Relaxed structures: Pm-3m HfRu(111) on I4/mmm TaNi2(110)

1 cell of HfRu(111) on 1 of TaNi2(110), with [1-10] along [1-10]; the film is strained by −1.0% and −2.6% in the plane and +2.0% along its normal. The learned potential PET-MAD placed the film on the substrate, for up to three pairs of terminations. DFT then relaxed up to 6 Å on each side of the interface, with the rest of the substrate held and the rest of the film rigid, and the same atoms of each slab alone.

The interface (7 Hf, 12 Ni, 7 Ru and 6 Ta atoms), relaxed in r2SCAN+rVV10:
32
Lattice="4.4333 0 0 -2.2167 3.9033 0 0 0 38.4" pbc="T T F"
Ta 2.215 0 6.725
Ni 0 1.278 6.789
Ni 2.216 2.622 6.79
Ta 4.426 0 8.912
Ni 2.205 1.28 8.894
Ni -0.013 2.622 8.889
Ta 2.217 0 11.116
Ni 0 1.301 11.116
Ni 2.217 2.602 11.116
Ta 4.393 0.013 13.325
Ni -0.099 2.611 13.341
Ni 2.117 1.306 13.352
Ni 0.257 1.31 15.502
Ni 2.363 2.66 15.479
Ta 0.146 3.897 15.552
Ni 3.2 1.444 17.335
Ni 0.85 2.639 17.724
Ta -1.533 3.896 18.199
Ru 2.692 1.099 19.57
Hf 0.482 2.422 20.31
Ru -1.739 3.705 21.32
Hf 2.695 1.105 22.255
Ru 0.479 2.402 23.22
Hf -1.737 3.702 24.143
Ru 2.698 1.096 25.099
Hf 0.481 2.397 26.047
Ru -1.735 3.694 26.998
Hf 2.7 1.088 27.964
Ru 0.483 2.388 28.913
Hf -1.733 3.684 29.917
Ru 2.702 1.082 30.71
Hf 0.485 2.367 31.666

The strained slab of Pm-3m HfRu(111) alone (7 Hf and 7 Ru atoms), relaxed in r2SCAN+rVV10:
14
Lattice="4.4333 0 0 -2.2167 3.9033 0 0 0 25.6" pbc="T T F"
Ru 2.712 1.153 6.819
Hf 0.498 2.46 7.49
Ru -1.727 3.758 8.489
Hf 2.711 1.155 9.358
Ru 0.496 2.452 10.349
Hf -1.723 3.753 11.263
Ru 2.713 1.147 12.229
Hf 0.496 2.448 13.177
Ru -1.72 3.745 14.129
Hf 2.715 1.139 15.095
Ru 0.498 2.438 16.044
Hf -1.718 3.735 17.048
Ru 2.717 1.133 17.841
Hf 0.5 2.417 18.797

The interface (7 Hf, 12 Ni, 7 Ru and 6 Ta atoms), relaxed in r2SCAN+rVV10:
32
Lattice="4.4333 0 0 -2.2167 3.9033 0 0 0 38.4" pbc="T T F"
Ta 2.215 0 6.619
Ni 0 1.278 6.683
Ni 2.216 2.622 6.684
Ta 4.426 0 8.806
Ni 2.205 1.28 8.788
Ni -0.013 2.622 8.783
Ta 2.217 0 11.011
Ni 0 1.301 11.011
Ni 2.217 2.602 11.011
Ni 2.221 1.308 13.235
Ni 0.002 2.61 13.214
Ta 2.218 3.884 13.228
Ni -0.005 1.255 15.343
Ta 2.212 0.056 15.44
Ni 2.211 2.607 15.578
Ni -0.009 2.501 17.355
Ni 2.211 1.218 17.749
Ta 2.211 3.815 17.869
Hf -0.002 2.497 19.721
Ru 2.21 3.786 20.638
Hf 2.212 1.184 21.532
Ru -0.004 2.487 22.544
Hf 2.213 3.786 23.471
Ru 2.212 1.181 24.411
Hf -0.003 2.477 25.359
Ru 2.214 3.779 26.307
Hf 2.215 1.171 27.284
Ru -0.002 2.47 28.198
Hf 2.216 3.767 29.194
Ru 2.215 1.167 30.047
Hf 0.001 2.455 31.085
Ru 2.216 3.762 31.734

The strained slab of Pm-3m HfRu(111) alone (7 Hf and 7 Ru atoms), relaxed in r2SCAN+rVV10:
14
Lattice="4.4333 0 0 -2.2167 3.9033 0 0 0 25.6" pbc="T T F"
Hf -0.013 2.479 6.837
Ru 2.206 3.768 7.792
Hf 2.204 1.169 8.57
Ru -0.013 2.468 9.573
Hf 2.205 3.768 10.515
Ru 2.206 1.161 11.489
Hf -0.011 2.46 12.419
Ru 2.205 3.761 13.367
Hf 2.207 1.154 14.345
Ru -0.01 2.453 15.259
Hf 2.208 3.75 16.254
Ru 2.207 1.149 17.108
Hf -0.008 2.438 18.145
Ru 2.207 3.745 18.794
